Relaxed structures: amorphous SiO2/HfO2 with an oxide layer of 75% Ra and 25% Po

Each slab has the added oxide between SiO2 below and HfO2 above. Learned potentials melted, quenched and relaxed it. DFT then relaxed only its middle, for up to 12 steps.

A slab (Hf24O106Po2Ra6Si24), relaxed in r2SCAN:
162
Lattice="10.5 0 0 0 10.5 0 0 0 30" pbc="T T F"
O 0.204 5.249 5.29
O 2.096 7.242 5.423
O 9.776 2.42 5.544
O 10 7.893 5.645
O 7.37 8.236 5.628
O 7.091 1.838 5.69
O 4.869 7.239 5.759
O 8.949 10.359 5.754
Si 0.604 6.722 5.91
Si 10.411 3.842 6.127
Si 8.625 1.405 6.176
Si 8.78 8.806 6.226
O 4.255 3.054 6.295
Si 3.409 7.758 6.268
O 3.461 9.398 6.292
Si 6.324 7.329 6.481
Si 5.748 2.313 6.578
O 1.421 3.504 6.709
O 7.015 5.874 6.67
O 9.135 4.276 7.039
O 5.224 0.851 7.099
Si 2.862 2.906 7.216
Si 3.783 0.12 7.323
O 2.651 1.291 7.286
O 6.499 3.457 7.45
Si 7.624 4.631 7.494
O 0.657 6.54 7.528
O 3.221 7.095 7.746
O 8.755 1.414 7.819
O 6.136 8.044 7.944
O 8.639 8.682 7.875
Si 1.826 6.92 8.569
O 3.176 3.6 8.675
Si 7.291 8.768 8.834
O 3.758 9.966 8.784
O 7.843 4.937 9.057
O 7.026 10.352 9.082
Si 8.232 0.914 9.251
O 1.766 8.319 9.445
O 1.859 5.734 9.619
Si 2.622 9.65 9.893
O 1.539 0.374 10.005
O 7.414 2.054 10.02
Si 2.632 4.372 9.983
O 9.434 0.364 10.188
O 7.282 7.947 10.204
O 1.494 3.397 10.542
Si 7.907 4.403 10.595
O 9.359 3.697 10.713
Si 0.323 0.519 11.046
O 3.723 4.763 11.108
O 3.433 9.68 11.281
O 5.214 1.304 11.449
Si 6.638 2.069 11.471
Si 0.211 3.417 11.516
O 6.663 3.72 11.475
O 8.065 5.712 11.522
Si 8.045 7.295 11.456
O 9.504 7.901 11.556
O 0.217 1.862 11.962
O 0.456 9.947 12.248
Si 4.421 0.065 12.255
O 5.049 6.785 12.267
Si 3.822 5.713 12.462
O 7.583 1.483 12.645
O 2.512 6.71 12.581
O 5.587 9.479 12.623
O 0.526 4.353 12.779
O 7.33 7.69 12.895
Po 9.118 9.534 13.064
Po 0.587 6.468 13.218
Si 5.711 7.969 13.198
O 3.683 0.629 13.535
O 4.007 4.811 13.768
Si 7.956 1.788 14.293
Ra 2.353 2.67 14.258
O 10.038 8.274 14.279
O 8.807 3.147 14.382
Ra 6.696 4.802 14.642
O 8.923 0.471 14.665
O 5.386 7.833 14.737
O 1.082 5.979 15.042
O 6.579 1.899 15.094
Ra 3.482 6.704 16.123
Ra 4.676 0.181 16.207
Ra 10.133 4.155 16.5
Ra 10.425 9.445 16.693
O 2.404 2.067 16.787
O 7.843 5.398 16.868
O 2.564 8.922 16.932
O 9.123 7.836 18.496
O 6.354 0.231 18.75
O 3.644 0.269 18.668
O 8.87 0.269 18.706
O 8.87 3.494 18.676
O 3.589 3.938 18.708
O 3.709 7.06 18.746
O 1.115 0.218 18.762
Hf 2.407 2.033 18.793
O 6.357 3.637 18.788
O 1.068 3.873 18.782
Hf 7.54 5.377 18.798
O 1.201 7.151 18.774
O 6.524 7.282 18.832
Hf 2.486 8.988 18.959
Hf 7.642 1.943 19.235
Hf 7.69 9.045 19.248
Hf 2.416 5.496 19.368
O 9.118 5.581 20.083
Hf 10.236 7.338 20.2
Hf 4.936 0.266 20.279
Hf 10.293 0.275 20.316
Hf 10.207 3.727 20.292
Hf 4.954 3.759 20.291
Hf 5.069 7.211 20.305
O 3.839 2.03 20.382
O 3.898 8.971 20.431
O 1.079 2.027 20.65
O 9.045 1.965 20.659
O 6.341 5.46 20.686
O 1.113 8.996 20.676
O 9.056 9.054 20.704
O 6.338 1.963 20.777
O 1.023 5.49 20.822
O 3.82 5.496 20.762
O 6.351 9.002 20.789
O 5.186 0.246 22.424
O 10.438 0.247 22.423
O 5.186 3.746 22.426
O 10.437 3.745 22.421
O 5.187 7.245 22.422
O 10.436 7.252 22.422
O 7.716 0.244 22.623
O 2.466 0.25 22.618
O 2.465 3.749 22.62
O 7.713 3.743 22.62
O 7.714 7.247 22.621
O 2.464 7.251 22.615
Hf 1.351 1.999 22.906
Hf 6.6 1.993 22.909
Hf 1.351 5.501 22.903
Hf 6.601 5.495 22.908
Hf 1.348 9.001 22.904
Hf 6.6 8.996 22.909
Hf 3.934 0.247 24.009
Hf 9.188 0.245 24.011
Hf 3.937 3.748 24.011
Hf 9.188 3.745 24.007
Hf 3.934 7.249 24.006
Hf 9.187 7.248 24.009
O 2.789 2 24.435
O 5.231 1.996 24.383
O 8.041 1.996 24.436
O 10.482 1.999 24.379
O 2.791 5.501 24.43
O 5.233 5.5 24.382
O 8.043 5.495 24.431
O 10.483 5.5 24.376
O 2.784 9 24.434
O 5.225 8.996 24.377
O 8.036 8.996 24.442
O 10.479 9.001 24.379

A slab (Hf24O106Po2Ra6Si24), relaxed in r2SCAN:
162
Lattice="10.5 0 0 0 10.5 0 0 0 30" pbc="T T F"
O 7.592 0.254 5.382
O 5.003 0.852 5.372
O 8.409 8.034 5.387
O 10.147 10.115 5.608
O 2.281 0.068 5.658
O 4.732 4.597 5.822
O 7.334 5.437 5.759
O 6.743 2.852 5.927
Si 8.635 9.6 5.909
Si 6.46 1.243 6.042
O 3.147 2.494 6.125
O 2.041 4.934 6.095
Si 3.574 0.929 6.17
O 9.927 5.965 6.192
Si 8.407 6.592 6.218
Si 6.264 4.363 6.377
Si 3.355 4.049 6.51
Si 0.918 10.482 6.556
Si 0.693 5.272 6.963
O 0.814 1.424 7.279
O 8.428 9.501 7.519
O 3.861 0.274 7.646
O 6.341 0.931 7.635
O 0.218 3.897 7.628
O 7.872 6.981 7.71
O 5.873 8.886 7.825
O 0.94 9.397 7.76
O 6.105 4.55 8.009
O 3.555 4.084 8.136
O 1.153 6.205 8.191
Si 7.405 8.448 8.214
Si 5.293 10.36 8.287
Si 0.314 2.493 8.369
O 9.287 2.164 8.762
Si 4.897 4.13 9.049
Si 1.048 9.22 9.328
O 1.405 2.633 9.529
O 2.61 9.378 9.7
O 4.987 2.718 9.824
Si 0.863 6.334 9.796
O 7.445 8.71 9.787
O 4.954 0.028 9.95
O 0.42 7.871 9.907
O 0.1 10.303 10.028
O 5.096 5.39 10.056
O 7.11 1.385 10.163
O 10.148 5.357 10.151
Si 8.574 2.052 10.271
O 4.629 7.959 10.457
Si 3.872 9.34 10.676
Si 5.624 1.556 10.763
O 8.458 3.542 10.862
O 2.047 6.185 10.91
Si 1.734 2.875 11.083
Si 5.257 6.597 11.102
O 2.969 3.887 11.361
Si 7.334 8.617 11.406
O 9.233 1.148 11.49
Si 9.644 4.511 11.45
Si 9.921 10.177 11.505
O 2.187 1.434 11.611
O 6.75 7.047 11.612
O 0.405 3.454 11.801
O 8.903 8.942 11.826
Si 2.818 5.355 12.116
O 3.371 9.7 12.149
O 6.387 9.567 12.246
O 5.271 1.488 12.274
O 4.291 6.131 12.319
O 0.659 9.997 12.547
Si 2.149 0.193 12.627
O 9.264 5.288 12.738
O 2.338 5.147 13.607
Hf 6.169 0.33 14.06
O 2.309 0.676 14.119
Ra 8.447 7.14 14.444
O 7.131 1.974 14.463
Po 3.432 3.061 14.589
Ra 9.766 3.174 14.588
O 7.735 9.762 14.757
O 2.067 8.25 14.938
Ra 4.229 6.935 15.196
O 4.72 1.561 15.257
O 4.767 4.208 15.518
O 5.153 9.6 15.461
Hf 1.28 9.991 15.485
O 7.662 4.417 15.647
O 10.25 0.841 15.718
O 2.018 2.963 15.98
O 10.145 5.773 15.988
O 10.169 8.762 15.993
Hf 6.38 2.889 16.284
Hf 8.718 10.34 16.407
Po 0.95 7.048 16.787
Hf 4.345 0.164 16.959
O 7.508 1.319 16.978
O 2.4 10.299 17.029
O 7.929 7.067 17.207
O 2.343 5.49 17.274
Hf 8.451 5.069 17.392
O 10.013 3.697 17.628
O 4.942 1.95 17.785
Hf 1.487 3.786 17.829
O 6.909 3.912 18.04
O 8.963 9.736 18.336
O 4.601 9.677 18.638
O 0.138 7.044 18.702
O 2.426 2.321 18.863
Hf 8.545 7.908 18.99
O 8.49 5.773 19.336
Ra 8.278 1.913 19.569
Hf 4.426 2.043 19.778
O 1.108 4.323 19.865
O 6.8 8.212 19.868
Ra 1.489 9.301 20.067
Ra 5.84 5.675 20.23
Hf 5.358 9.365 20.449
O 5.886 0.857 20.465
O 0.205 1.117 20.482
Hf 10.131 5.679 20.487
Hf 1.538 2.435 20.699
O 4.05 3.722 20.744
O 3.207 0.873 20.871
O 9.483 7.629 20.902
O 4.071 7.915 20.927
O 9.21 4.095 21.064
O 2.354 2.434 22.581
O 7.603 2.438 22.592
O 2.351 5.938 22.585
O 7.599 5.94 22.598
O 2.35 9.429 22.581
O 7.597 9.433 22.593
O 4.883 2.433 22.782
O 10.13 2.435 22.786
O 4.881 5.934 22.779
O 10.127 5.935 22.785
O 4.879 9.431 22.787
O 10.126 9.431 22.79
Hf 3.769 0.682 23.064
Hf 9.018 0.683 23.075
Hf 3.767 4.183 23.063
Hf 9.015 4.184 23.078
Hf 3.764 7.682 23.066
Hf 9.011 7.683 23.08
Hf 1.108 2.431 24.169
Hf 6.353 2.432 24.175
Hf 1.102 5.932 24.171
Hf 6.347 5.932 24.179
Hf 1.106 9.429 24.171
Hf 6.351 9.431 24.179
O 2.401 0.68 24.535
O 7.648 0.685 24.547
O 2.401 4.179 24.538
O 2.401 7.685 24.545
O 5.205 0.684 24.598
O 10.461 0.683 24.598
O 5.204 4.185 24.595
O 7.647 4.18 24.553
O 10.46 4.185 24.6
O 5.204 7.679 24.598
O 7.647 7.687 24.558
O 10.458 7.68 24.602

A slab (Hf24O106Po2Ra6Si24), relaxed in r2SCAN:
162
Lattice="10.5 0 0 0 10.5 0 0 0 30" pbc="T T F"
O 1.678 7.81 5.216
O 2.26 10.498 5.448
O 1.025 2.388 5.658
O 1.518 5.007 5.713
O 9.948 6.637 5.681
O 4.038 8.484 5.868
O 7.526 5.428 5.987
Si 1.042 6.544 5.997
Si 2.509 8.99 5.974
Si 2.102 1.363 6.324
O 3.497 2.172 6.314
O 5.216 6.1 6.348
O 5.747 3.474 6.388
Si 0.705 3.779 6.433
O 9.637 4.157 6.407
O 5.687 0.768 6.473
Si 9.001 5.64 6.535
Si 6.244 4.941 6.834
Si 4.978 2.168 6.928
Si 4.938 7.596 6.876
O 6.199 8.6 7.148
O 2.074 9.091 7.526
O 1.365 6.654 7.596
Si 6.011 10.142 7.615
O 1.629 1.094 7.872
O 0.963 3.523 8.035
O 8.922 6.267 8.027
O 4.189 7.248 8.244
O 7.383 0.137 8.283
O 9.574 1.588 8.332
O 6.573 4.87 8.441
Si 1.471 7.997 8.522
O 4.911 2.234 8.571
O 4.709 10.22 8.641
Si 0.591 2.062 8.675
O 10.448 8.305 8.949
Si 8.236 1.189 9.151
O 7.454 2.573 9.304
Si 9.396 7.097 9.321
Si 4.589 1.007 9.6
Si 6.952 4.014 9.771
Si 3.81 7.231 9.814
O 2.308 7.883 9.89
O 3.758 5.698 10.166
O 8.095 7.671 10.152
O 0.872 1.987 10.264
O 3.185 0.856 10.366
O 10.202 6.14 10.368
O 8.691 0.522 10.548
O 5.809 0.97 10.659
O 3.031 3.372 10.713
O 5.651 3.973 10.709
O 8.152 4.606 10.671
O 4.57 8.046 10.978
Si 2.273 2.022 11.127
Si 4.157 4.451 11.091
Si 9.373 5.282 11.508
Si 8.05 7.797 11.788
Si 8.798 0.168 12.127
O 9.027 9.024 12.194
Si 5.839 0.847 12.269
O 8.658 6.456 12.445
Ra 1.472 9.531 12.408
O 10.23 4.402 12.483
O 6.614 8.035 12.477
Si 5.068 8.476 12.461
O 4.053 4.804 12.636
O 4.889 10.073 12.601
O 2.179 1.63 12.654
O 7.346 0.524 12.784
O 9.981 0.766 12.96
O 5.371 2.172 12.964
O 4.139 7.953 13.689
Po 1.592 5.071 14.028
Hf 4.833 3.656 14.17
Ra 8.679 2.865 14.495
O 6.387 4.543 14.718
O 0.65 3.684 14.967
O 3.219 4.559 15.135
O 2.17 9.191 15.092
Si 3.721 8.682 15.163
O 0.809 6.572 15.285
Ra 1.939 1.48 15.465
O 4.775 9.837 15.533
O 4.595 2.283 15.691
Po 8.995 6.572 15.695
O 3.579 7.51 16.284
Hf 5.632 0.875 16.59
O 10.02 1.323 16.558
O 8.995 4.868 16.594
O 7.25 2.11 16.81
O 7.29 7.154 16.792
Ra 5.151 5.447 16.944
Hf 1.631 7.678 16.987
O 9.875 7.658 17.23
O 7.294 10.129 17.153
Hf 8.68 1.131 17.817
O 1.957 6.138 18.148
Hf 7.702 8.507 18.157
O 4.774 0.694 18.322
O 2.033 9.059 18.415
O 9.202 9.764 18.848
O 3.878 3.947 18.965
Ra 9.515 5.237 19.218
O 5.982 8.768 19.314
O 9.607 2.148 19.512
O 6.13 5.676 19.519
O 6.901 1.986 19.636
Hf 2.75 5.357 19.838
Hf 5.584 0.357 20.069
O 8.075 7.558 20.111
Ra 2.078 1.903 20.194
Hf 5.575 3.635 20.315
O 3.737 7.202 20.256
O 0.623 7.516 20.35
Hf 2.33 8.697 20.324
Hf 9.645 8.789 20.538
Hf 5.795 7.23 20.565
O 1.171 4.552 20.689
O 4.609 1.957 20.782
Hf 8.414 2.076 20.98
O 7.636 4.009 21.03
O 3.968 9.885 20.955
O 0.749 10.041 21.029
O 7.703 0.007 21.066
O 4.27 4.879 21.189
O 2.412 8.567 22.647
O 5.909 8.569 22.647
O 9.412 8.572 22.645
O 2.41 3.317 22.658
O 5.912 3.317 22.659
O 9.412 3.318 22.661
O 2.411 0.593 22.841
O 5.911 0.594 22.845
O 9.411 0.598 22.843
O 9.412 5.844 22.841
O 2.412 5.841 22.852
O 5.912 5.841 22.851
Hf 0.66 4.726 23.142
Hf 4.161 4.727 23.143
Hf 7.662 4.726 23.143
Hf 0.66 9.979 23.129
Hf 4.16 9.977 23.127
Hf 7.661 9.98 23.128
Hf 2.411 2.059 24.237
Hf 5.911 2.059 24.239
Hf 9.412 2.06 24.241
Hf 2.412 7.315 24.234
Hf 5.912 7.316 24.233
Hf 9.412 7.314 24.228
O 0.662 3.353 24.614
O 4.16 3.352 24.612
O 7.66 3.352 24.615
O 0.66 8.605 24.599
O 4.159 8.606 24.601
O 7.658 8.605 24.597
O 0.661 0.91 24.66
O 4.16 0.91 24.657
O 7.661 0.91 24.661
O 0.657 6.165 24.663
O 4.162 6.166 24.666
O 7.665 6.166 24.663

A slab (Hf24O106Po2Ra6Si24), relaxed in r2SCAN:
162
Lattice="10.5 0 0 0 10.5 0 0 0 30" pbc="T T F"
O 0.426 2.668 5.188
O 3.056 2.138 5.31
O 5.72 2.302 5.253
O 8.345 2.953 5.34
O 6.562 4.777 5.819
Si 6.883 3.196 5.948
Si 9.728 3.36 6.048
Si 4.426 1.811 6.101
Si 1.737 2.535 6.144
O 4.343 6.039 6.143
O 10.031 4.957 6.173
O 3.531 8.483 6.221
O 1.696 6.511 6.322
O 4.562 0.267 6.477
Si 3.181 6.99 6.723
O 1.871 3.975 6.912
Si 5.746 5.693 6.867
Si 0.891 5.282 7.013
O 1.403 1.349 7.22
Si 4.098 9.515 7.344
O 6.633 6.939 7.355
O 4.299 2.592 7.524
O 6.863 2.815 7.543
O 9.836 2.84 7.603
O 9.449 0.381 8.078
Si 0.095 1.511 8.175
O 5.412 4.876 8.229
O 5.341 8.984 8.233
Si 5.512 3.273 8.343
O 3.284 7.019 8.357
O 7.892 8.933 8.405
O 2.936 9.624 8.495
O 0.522 5.616 8.552
Si 6.588 8.017 8.559
Si 8.567 10.124 9.216
O 1.045 8.083 9.327
Si 2.664 8.253 9.27
O 0.602 1.481 9.771
Si 0.472 6.631 9.802
O 7.469 0.637 9.883
O 5.616 2.983 9.901
O 6.376 7.213 9.982
O 8.106 4.123 10.434
O 9.484 6.445 10.382
O 9.293 9.35 10.43
O 3.483 8.542 10.647
O 4.08 6.005 10.765
Si 6.673 3.613 10.963
O 1.503 6.39 11.029
O 2.682 0.47 11.21
Si 5.589 6.43 11.177
O 5.332 0.052 11.269
Si 1.141 1.027 11.258
O 10.498 4.206 11.308
Si 9.136 5.103 11.27
Si 6.835 0.684 11.396
Si 3.856 9.888 11.494
O 6.109 4.949 11.681
Si 2.838 5.912 11.781
O 6.818 2.274 11.895
Si 9.332 9.599 12.044
O 0.186 0.028 12.1
O 2.564 4.378 12.2
O 1.27 2.228 12.346
O 7.954 10.477 12.344
Si 1.043 3.825 12.484
O 5.555 7.4 12.477
O 8.652 5.536 12.729
O 3.822 9.373 13.037
O 3.077 6.831 13.095
O 9.411 8.398 13.071
Si 4.325 7.853 13.482
O 0.549 4.287 13.916
Po 10.092 6.551 14.142
O 5.992 0.858 14.18
Ra 3.435 1.68 14.467
Po 7.176 2.32 14.575
O 4.66 7.769 15.004
O 9.004 5.619 15.532
O 5.815 3.144 15.825
O 10.392 7.694 15.906
Ra 6.342 5.962 16.044
O 2.857 3.542 16.105
Ra 0.09 3.001 16.236
O 2.004 0.57 16.319
O 8.019 1.751 16.307
Ra 2.527 8.056 16.715
Ra 8.974 9.862 17.241
O 1.272 5.584 17.595
Hf 9.837 6.381 17.625
O 6.169 0.196 17.678
Hf 6.264 2.197 17.73
Hf 2.84 4.361 17.81
O 9.099 4.433 17.81
O 4.247 5.945 17.762
O 8.033 7.398 17.965
Hf 2.5 0.919 18.18
O 4.292 2.163 18.426
O 6.388 4.243 18.387
O 3.588 9.733 18.417
O 1.524 2.881 18.611
O 0.264 8.12 18.669
O 0.589 0.432 18.825
O 7.734 2.09 19.182
Hf 5.417 9.679 19.224
Hf 5.301 5.562 19.487
Hf 8.268 4.241 19.598
O 9.431 6.021 19.689
O 5.699 7.684 19.713
O 3.746 4.407 19.759
O 7.515 9.617 19.811
Hf 7.942 7.489 20.046
Hf 0.505 9.36 20.247
O 2.503 0.969 20.352
O 7.093 5.67 20.433
Hf 0.708 2.032 20.473
O 5.531 0.634 20.567
Hf 4.064 2.431 20.62
Ra 1.436 5.96 20.63
Hf 7.701 0.9 20.809
O 9.679 0.583 20.883
O 9.551 3.345 20.899
O 2.085 8.578 21.031
O 5.815 3.305 21.079
O 9.43 8.399 21.087
O 2.191 3.283 21.193
O 0.587 1.972 22.715
O 4.089 1.972 22.712
O 7.597 1.97 22.716
O 0.586 7.224 22.705
O 4.088 7.225 22.706
O 7.592 7.219 22.707
O 0.585 4.498 22.907
O 4.086 4.497 22.909
O 7.589 4.497 22.908
O 7.59 9.747 22.897
O 0.586 9.751 22.899
O 4.091 9.751 22.901
Hf 2.334 3.383 23.198
Hf 5.837 3.385 23.199
Hf 9.337 3.38 23.202
Hf 2.336 8.636 23.185
Hf 5.839 8.634 23.189
Hf 9.338 8.63 23.185
Hf 0.587 0.715 24.295
Hf 4.09 0.719 24.294
Hf 7.59 0.712 24.294
Hf 0.585 5.972 24.291
Hf 4.085 5.973 24.292
Hf 7.588 5.97 24.294
O 2.339 2.01 24.669
O 5.837 2.011 24.669
O 9.338 2.007 24.677
O 2.334 4.823 24.722
O 5.837 4.825 24.721
O 9.335 4.821 24.725
O 2.334 7.264 24.658
O 5.833 7.265 24.664
O 9.337 7.262 24.663
O 2.337 10.069 24.714
O 5.842 10.069 24.717
O 9.336 10.064 24.715

A slab (Hf24O106Po2Ra6Si24), relaxed in r2SCAN:
162
Lattice="10.5 0 0 0 10.5 0 0 0 30" pbc="T T F"
O 8.34 2.939 5.118
O 9.342 5.638 5.358
O 2.795 9.296 5.548
O 4.373 0.968 5.706
O 0.444 3.66 5.716
O 0.24 7.899 5.682
Si 9.357 4.074 5.804
O 2.63 5.498 5.823
O 7.881 7.636 6.079
O 5.598 9.187 6.128
O 5.832 3.13 6.247
Si 9.432 7.019 6.225
O 2.979 3.093 6.323
Si 4.148 9.952 6.254
Si 1.805 4.212 6.448
O 5.072 6.774 6.416
Si 1.552 8.604 6.421
Si 7.42 2.819 6.527
Si 4.413 2.364 6.555
Si 6.339 7.835 6.693
Si 3.541 6.37 6.871
O 8.438 3.956 7.202
O 2.469 7.542 7.286
O 0.802 9.751 7.285
O 7.462 1.465 7.46
O 9.897 6.681 7.765
O 3.784 10.035 7.846
O 1.189 4.68 7.905
O 4.423 2.023 8.143
O 3.766 5.393 8.146
O 6.7 7.83 8.27
Si 0.62 0.262 8.524
O 9.77 1.144 8.511
O 1.883 1.278 8.524
Si 3.447 0.871 8.708
Si 0.252 5.694 8.766
Si 8.202 1.289 8.914
O 7.578 10.29 9.15
O 5.947 4.355 9.339
Si 7.149 8.797 9.505
O 9.732 4.754 9.646
Si 4.572 5.053 9.551
O 1.104 6.631 9.81
O 0.407 9.77 9.769
O 4.022 0.627 10.22
O 7.899 2.03 10.287
O 8.528 8.331 10.301
O 4.709 6.521 10.358
O 5.795 8.884 10.424
O 2.897 8.428 10.609
O 3.634 4.297 10.701
Si 4.5 8.013 10.841
Si 9.793 9.233 10.812
O 1.162 4.247 11.141
Si 10.074 4.22 11.138
Si 1.587 7.448 11.108
O 9.271 0.05 11.629
Si 4.059 1.344 11.682
Si 8.658 1.563 11.656
O 2.616 2.075 11.672
Si 2.525 3.696 11.747
O 0.297 8.316 11.707
O 9.769 2.724 11.752
O 5.286 2.331 12.124
O 9.505 5.287 12.199
O 2.171 6.877 12.51
O 4.562 8.145 12.508
O 7.204 4.072 12.735
O 4.079 0.221 12.869
O 7.65 1.499 12.92
O 7.295 6.723 12.886
Si 8.16 5.405 13.139
Si 6.502 2.652 13.216
Ra 4.824 5.442 13.173
O 2.666 4.072 13.287
Po 2.9 9.101 13.265
Ra 6.586 8.639 14.362
O 6.049 2.774 14.732
O 8.709 5.294 14.658
Ra 0.883 5.184 14.9
O 3.7 9.022 15.041
O 5.462 6.424 15.555
O 6.941 0.076 16.38
Ra 7.289 4.39 16.566
O 2.362 6.684 16.576
Ra 4.166 0.208 16.922
Hf 4.226 6.526 17.056
O 10.342 4.571 17.392
O 4.958 8.296 17.727
Po 8.143 0.78 17.797
O 4.886 4.736 17.782
Ra 0.543 7.834 18.431
O 6.846 10.495 19.1
O 9.382 10.171 19.223
O 1.695 10.459 19.168
Hf 10.326 4.484 19.274
O 9.222 2.604 19.385
O 6.57 2.884 19.395
O 9.089 6.152 19.353
O 3.867 6.526 19.447
O 6.399 6.345 19.504
O 4.076 2.706 19.579
Hf 5.232 4.61 19.719
Hf 5.238 8.064 19.698
O 4.362 10.034 19.663
O 1.253 2.962 19.785
Hf 0.287 1.185 19.968
O 1.305 5.633 20.029
Hf 5.466 1.248 20.103
O 1.649 8.257 20.817
Hf 7.96 6.408 20.923
O 6.854 8.372 20.869
Hf 7.97 2.969 21.049
Hf 8.193 9.846 21.04
Hf 2.733 9.913 20.955
Hf 2.771 2.787 21.074
Hf 2.653 6.547 21.068
O 6.76 4.614 21.227
O 6.887 1.16 21.44
O 9.327 4.536 21.433
O 3.82 4.63 21.396
O 1.59 1.068 21.485
O 9.424 1.078 21.511
O 4.11 8.157 21.493
O 9.257 8.175 21.493
O 4.08 1.187 21.586
O 2.91 2.891 23.164
O 8.161 2.891 23.154
O 2.911 6.39 23.166
O 8.162 6.39 23.154
O 2.91 9.892 23.165
O 8.161 9.892 23.155
O 0.188 2.888 23.355
O 5.436 2.886 23.36
O 0.189 6.388 23.353
O 5.436 6.385 23.358
O 0.187 9.886 23.356
O 5.435 9.886 23.36
Hf 9.575 1.137 23.64
Hf 9.575 4.637 23.639
Hf 4.324 8.136 23.65
Hf 9.575 8.136 23.639
Hf 4.322 1.137 23.652
Hf 4.322 4.636 23.651
Hf 1.657 2.886 24.747
Hf 6.912 2.885 24.741
Hf 1.657 6.386 24.747
Hf 6.911 6.385 24.741
Hf 1.658 9.885 24.747
Hf 6.912 9.885 24.742
O 2.952 1.14 25.124
O 8.205 1.139 25.112
O 2.952 4.637 25.123
O 8.204 4.638 25.11
O 2.952 8.139 25.121
O 8.204 8.138 25.109
O 0.511 1.136 25.168
O 5.765 1.135 25.173
O 0.51 4.638 25.169
O 5.764 4.636 25.172
O 0.51 8.135 25.169
O 5.764 8.135 25.172

A slab (Hf24O106Po2Ra6Si24), relaxed in r2SCAN:
162
Lattice="10.5 0 0 0 10.5 0 0 0 30" pbc="T T F"
O 6.88 1.986 5.297
O 9.453 3.037 5.287
O 0.9 5.006 5.391
O 8.8 5.603 5.511
O 7.811 8.13 5.532
O 8.746 0.333 5.67
O 3.539 5.602 5.688
O 6.226 5.941 5.79
O 4.389 0.881 5.949
Si 8.409 1.913 5.873
Si 9.922 4.499 5.907
O 1.839 7.519 5.901
O 4.967 3.49 5.996
Si 7.684 6.596 6.134
Si 5.539 1.998 6.22
Si 2.026 5.938 6.154
O 10.185 8.838 6.22
O 2.057 10.131 6.202
Si 4.941 5.082 6.307
Si 8.664 9.329 6.28
Si 1.22 8.806 6.644
Si 3.386 0.126 6.991
O 8.416 2.32 7.444
O 10.035 4.465 7.536
O 7.998 6.759 7.748
O 3.985 9.291 7.677
O 5.978 1.661 7.766
O 1.813 5.718 7.755
O 8.048 9.364 7.801
O 4.933 5.23 7.91
O 3.024 1.074 8.234
O 1.68 3.224 8.333
O 1.264 8.725 8.265
Si 0.859 4.606 8.45
O 5.887 7.891 8.459
Si 7.259 2.281 8.559
Si 7.469 8.053 8.6
Si 4.512 8.521 8.978
Si 2.822 2.378 9.128
O 6.775 3.763 9.088
Si 5.271 4.381 9.23
O 4.184 3.203 9.289
O 3.332 7.557 9.466
Si 1.871 8.28 9.688
O 7.437 1.337 9.835
O 0.463 4.806 9.991
O 8.137 8.04 10.05
O 4.838 9.645 10.155
O 0.963 7.244 10.489
O 2.599 1.784 10.641
O 5.083 5.284 10.562
O 2.038 9.568 10.658
Si 1.031 5.776 11.152
Po 3.613 0.144 11.436
Si 7.241 1.163 11.445
O 2.534 5.272 11.515
Si 8.034 8.551 11.572
O 7.873 10.135 11.687
Si 4.1 5.543 11.856
O 5.678 1.05 12.043
O 6.725 7.784 12.131
O 4.187 7.15 12.22
O 8.089 2.156 12.3
O 0.077 5.803 12.438
O 9.342 8.172 12.443
Si 5.392 7.878 13.045
O 4.677 4.739 13.121
Si 9.909 6.95 13.417
O 4.837 9.324 13.428
Ra 9.69 0.646 13.7
Po 6.832 5.216 13.707
O 8.616 6.28 14.145
Hf 5.691 0.634 14.286
O 5.789 6.933 14.333
O 0.433 7.466 14.513
O 6.186 2.567 14.599
O 8.864 3.045 14.994
O 7.241 10.37 14.962
O 1.418 0.787 15.205
O 4.104 0.617 15.534
Ra 2.912 7.647 15.514
Si 7.393 3.06 15.599
O 6.889 4.719 15.649
Si 2.611 0.598 16.275
Ra 4.321 3.762 16.725
Ra 10.043 5.899 16.782
Ra 10.232 2.14 17.094
O 7.235 2.474 17.051
O 2.398 9.667 17.073
O 2.359 5.803 17.189
O 2.561 1.835 17.359
Ra 7.187 9.308 17.956
O 8.65 7.061 18.633
O 8.648 0.837 18.744
O 8.615 4.098 18.823
O 5.923 7.06 18.834
O 0.73 7.483 18.821
O 5.862 0.944 18.854
O 0.786 3.966 18.924
O 0.729 0.561 19.006
O 6.005 4.079 18.976
O 3.277 3.911 19.064
Hf 1.865 9.258 19.096
Hf 7.333 2.347 19.193
Hf 2.169 5.763 19.235
O 3.246 7.815 19.348
Hf 7.365 5.69 19.388
Hf 2.215 2.14 19.494
O 3.184 0.18 19.665
Hf 9.876 7.511 20.423
O 8.827 9.218 20.426
Hf 9.796 0.484 20.47
Hf 4.909 0.626 20.545
Hf 9.967 4.029 20.512
Hf 4.859 7.403 20.474
Hf 4.708 4.016 20.565
O 8.805 2.327 20.724
O 3.612 5.743 20.691
O 8.786 5.761 20.85
O 3.639 2.284 20.89
O 0.843 5.767 20.886
O 0.867 9.207 20.916
O 5.694 9.255 20.874
O 0.848 2.299 20.983
O 6.162 2.332 20.99
O 6.118 5.739 21.037
O 4.929 0.521 22.646
O 10.178 0.519 22.642
O 4.928 4.019 22.646
O 10.177 4.014 22.638
O 4.928 7.519 22.645
O 10.176 7.517 22.638
O 2.208 0.517 22.837
O 7.458 0.523 22.84
O 2.208 4.02 22.833
O 7.457 4.021 22.84
O 2.207 7.518 22.838
O 7.457 7.522 22.845
Hf 1.093 2.268 23.119
Hf 6.342 2.272 23.129
Hf 1.095 5.767 23.12
Hf 6.345 5.771 23.13
Hf 1.095 9.268 23.121
Hf 6.346 9.272 23.128
Hf 3.681 0.518 24.229
Hf 8.932 0.521 24.229
Hf 3.679 4.018 24.229
Hf 8.933 4.018 24.227
Hf 3.681 7.517 24.23
Hf 8.935 7.519 24.229
O 2.536 2.271 24.645
O 4.978 2.268 24.605
O 10.23 2.269 24.598
O 4.979 5.77 24.604
O 10.231 5.766 24.595
O 4.979 9.268 24.601
O 10.231 9.264 24.597
O 7.787 2.272 24.654
O 2.536 5.768 24.65
O 7.789 5.769 24.656
O 2.536 9.269 24.651
O 7.789 9.275 24.655
